Relaxed crystal structures

Pd6PbSe2 (I4mm), relaxed in r2SCAN:
{"group": "I4mm", "cell": {"a": 4.016, "c": 20.293}, "sites": [["Pd", "2a", 0, 0, 0], ["Pd", "2a", 0, 0, 0.294], ["Pd", "4b", 0, 0.5, 0.1023], ["Pd", "4b", 0, 0.5, 0.3967], ["Pb", "2a", 0, 0, 0.4977], ["Se", "2a", 0, 0, 0.1752], ["Se", "2a", 0, 0, 0.8165]]}

BaTl7Pb (I4mm), relaxed in r2SCAN:
{"group": "I4mm", "cell": {"a": 5.025, "c": 23.206}, "sites": [["Tl", "2a", 0, 0, 0], ["Tl", "2a", 0, 0, 0.3171], ["Tl", "4b", 0, 0.5, 0.1068], ["Tl", "4b", 0, 0.5, 0.4005], ["Pb", "2a", 0, 0, 0.513], ["Tl", "2a", 0, 0, 0.19], ["Ba", "2a", 0, 0, 0.7471]]}

Ba6Pb2Bi (I4mm), relaxed in r2SCAN:
{"group": "I4mm", "cell": {"a": 5.684, "c": 26.758}, "sites": [["Pb", "2a", 0, 0, 0], ["Ba", "4b", 0, 0.5, 0.0791], ["Ba", "4b", 0, 0.5, 0.4196], ["Ba", "2a", 0, 0, 0.2067], ["Ba", "2a", 0, 0, 0.7972], ["Pb", "2a", 0, 0, 0.3338], ["Bi", "2a", 0, 0, 0.6661]]}

Ba6PbBi2 (I4/mmm), relaxed in r2SCAN:
{"group": "I4/mmm", "cell": {"a": 5.601, "c": 27.345}, "sites": [["Ba", "4e", 0, 0, 0.2034], ["Ba", "8g", 0, 0.5, 0.0788], ["Pb", "2a", 0, 0, 0], ["Bi", "4e", 0, 0, 0.3319]]}

Ba6Pb2Bi (I4mm), relaxed in PBEsol:
{"group": "I4mm", "cell": {"a": 5.523, "c": 26.592}, "sites": [["Pb", "2a", 0, 0, 0], ["Ba", "4b", 0, 0.5, 0.0798], ["Ba", "4b", 0, 0.5, 0.418], ["Ba", "2a", 0, 0, 0.205], ["Ba", "2a", 0, 0, 0.7969], ["Pb", "2a", 0, 0, 0.3314], ["Bi", "2a", 0, 0, 0.6673]]}

Ba8Pt (I4/mmm), relaxed in r2SCAN:
{"group": "I4/mmm", "cell": {"a": 6.375, "c": 26.485}, "sites": [["Pt", "2a", 0, 0, 0], ["Ba", "4c", 0, 0.5, 0], ["Ba", "4d", 0, 0.5, 0.25], ["Ba", "4e", 0, 0, 0.1173], ["Ba", "4e", 0, 0, 0.3739]]}

NaBa7Pt (I4mm), relaxed in r2SCAN:
{"group": "I4mm", "cell": {"a": 6.301, "c": 26.13}, "sites": [["Pt", "2a", 0, 0, 0], ["Ba", "4b", 0, 0.5, 0.0019], ["Ba", "4b", 0, 0.5, 0.2409], ["Ba", "2a", 0, 0, 0.1166], ["Ba", "2a", 0, 0, 0.88], ["Ba", "2a", 0, 0, 0.3667], ["Na", "2a", 0, 0, 0.6243]]}

Na3Ba5Pt (I4mm), relaxed in r2SCAN:
{"group": "I4mm", "cell": {"a": 6.379, "c": 22.426}, "sites": [["Pt", "2a", 0, 0, 0], ["Ba", "4b", 0, 0.5, 0.0033], ["Na", "4b", 0, 0.5, 0.2393], ["Ba", "2a", 0, 0, 0.1342], ["Ba", "2a", 0, 0, 0.8607], ["Ba", "2a", 0, 0, 0.3499], ["Na", "2a", 0, 0, 0.6455]]}

Na3Ra5Pt (I4mm), relaxed in r2SCAN:
{"group": "I4mm", "cell": {"a": 6.55, "c": 22.981}, "sites": [["Pt", "2a", 0, 0, 0], ["Ra", "4b", 0, 0.5, 0.0033], ["Na", "4b", 0, 0.5, 0.2385], ["Ra", "2a", 0, 0, 0.1349], ["Ra", "2a", 0, 0, 0.8607], ["Ra", "2a", 0, 0, 0.3485], ["Na", "2a", 0, 0, 0.6476]]}

Ba5SrPtHg2 (I4mm), relaxed in r2SCAN:
{"group": "I4mm", "cell": {"a": 6.116, "c": 21.29}, "sites": [["Pt", "2a", 0, 0, 0], ["Ba", "4b", 0, 0.5, 0.0029], ["Hg", "4b", 0, 0.5, 0.2458], ["Ba", "2a", 0, 0, 0.1513], ["Ba", "2a", 0, 0, 0.8473], ["Ba", "2a", 0, 0, 0.33], ["Sr", "2a", 0, 0, 0.6701]]}

Na3Ba5Ir (I4mm), relaxed in PBEsol:
{"group": "I4mm", "cell": {"a": 6.173, "c": 21.87}, "sites": [["Ir", "2a", 0, 0, 0], ["Ba", "4b", 0, 0.5, 0.0015], ["Na", "4b", 0, 0.5, 0.2394], ["Ba", "2a", 0, 0, 0.1299], ["Ba", "2a", 0, 0, 0.8645], ["Ba", "2a", 0, 0, 0.3519], ["Na", "2a", 0, 0, 0.6392]]}

NaRa7Pt (I4mm), relaxed in r2SCAN:
{"group": "I4mm", "cell": {"a": 6.499, "c": 26.783}, "sites": [["Pt", "2a", 0, 0, 0], ["Ra", "4b", 0, 0.5, 0.0022], ["Ra", "4b", 0, 0.5, 0.2416], ["Ra", "2a", 0, 0, 0.1173], ["Ra", "2a", 0, 0, 0.8803], ["Ra", "2a", 0, 0, 0.3678], ["Na", "2a", 0, 0, 0.6244]]}

Ra7BaPt (I4mm), relaxed in r2SCAN:
{"group": "I4mm", "cell": {"a": 6.584, "c": 26.934}, "sites": [["Pt", "2a", 0, 0, 0], ["Ra", "4b", 0, 0.5, -0.0008], ["Ra", "4b", 0, 0.5, 0.2473], ["Ba", "2a", 0, 0, 0.1141], ["Ra", "2a", 0, 0, 0.881], ["Ra", "2a", 0, 0, 0.3722], ["Ra", "2a", 0, 0, 0.6245]]}

Ra7BaPt (I4mm), relaxed in r2SCAN:
{"group": "I4mm", "cell": {"a": 9.421, "c": 13.316}, "sites": [["Pt", "2a", 0, 0, 0], ["Ba", "2a", 0, 0, 0.233], ["Ra", "2a", 0, 0, 0.7598], ["Ra", "8c", 0.2411, 0.2411, -0.0012], ["Ra", "4b", 0, 0.5, 0.2491]]}

Ra7BaPt (Immm), relaxed in r2SCAN:
{"group": "Immm", "cell": {"a": 18.79, "b": 9.415, "c": 13.32}, "sites": [["Pt", "4e", 0.125, 0, 0], ["Ba", "4g", 0, 0.2253, 0], ["Ra", "8n", 0.2448, 0.2397, 0], ["Ra", "4h", 0, 0.2533, 0.5], ["Ra", "8m", 0.1255, 0, 0.2409], ["Ra", "8m", 0.3766, 0, 0.2517]]}
